Monoclinic Hf3Se4 from first principles

The starting structure is a guess, made by putting other elements into another crystal's structure, and relaxing or resizing it with learned potentials.

The geometry is from r2SCAN (our DFT code, 500 eV cutoff) under symmetry constraints. Single-point runs followed with the hybrid HSE06 (our DFT code). Values from PBEsol (our DFT code) and the machine-learned potential PET-OMat-S follow a separate relaxation.

Computing times, on virtual CPUs of a shared AMD EPYC server
Method | k-points | One run
r2SCAN (our DFT code) | 10×6×10 | 1.7 min on 2 CPUs
r2SCAN (VASP) | 10×6×10 | not given
PBEsol (our DFT code) | 10×6×10 | 1.9 min on 1 CPU
SCAN+rVV10 (VASP) | 10×6×10 | not given
r2SCAN+SOC (our DFT code) | 10×6×10 | 93 s on 6 CPUs
HSE06 (our DFT code) | 10×6×10 | 64 s on 16 CPUs
HISS (our DFT code) | 10×6×10 | 59 s on 16 CPUs
PET-OMat-S | n/a | under 1 s on 1 CPU
One run is the wall time to compute the 7-atom cell from scratch, at fixed geometry with those k-points, plus any analysis of its bands, orbitals and charges, which differs between methods.

HSE06 tends to make a metal's bands too wide and its moments too large, so a GGA is often nearer to measurement. The density of states is a broadened average over interpolated bands, and can be 20% or more from the value at the Fermi level itself.

{"space_group": "C2/m (No. 12)", "abc_angstrom": [14.241, 3.633, 6.675], "angles": [90, 117.2, 90], "sites": [["Se", "4i", 0.105, 0, 0.4447], ["Se", "4i", 0.3637, 0, 0.0318], ["Hf", "2a", 0, 0, 0], ["Hf", "4i", 0.2539, 0, 0.3047]]}

Property | r2SCAN | HSE06 | PBEsol | PET-OMat-S
Formation energy (eV/atom) | −1.350 | n/a | −1.232 | −1.179
Volume per atom (Å³) | 21.94 | n/a | 21.18 | 22.17
Bulk modulus (GPa) | n/a | n/a | 89 | 73
Density of states at E_F (states/eV per atom) | 0.45 | 0.38 | 0.49 | n/a
Shear modulus (GPa) | n/a | n/a | 43 | 30
Debye temperature from elasticity (K) | n/a | n/a | 256 | 215
Highest phonon at Γ (cm⁻¹) | n/a | n/a | 232 | 217

It has no band gap in r2SCAN, and the states at the Fermi level are mainly Hf d. It has none in HSE06 or HISS either.

At 0 K, PBEsol finds no imaginary vibration at the zone centre.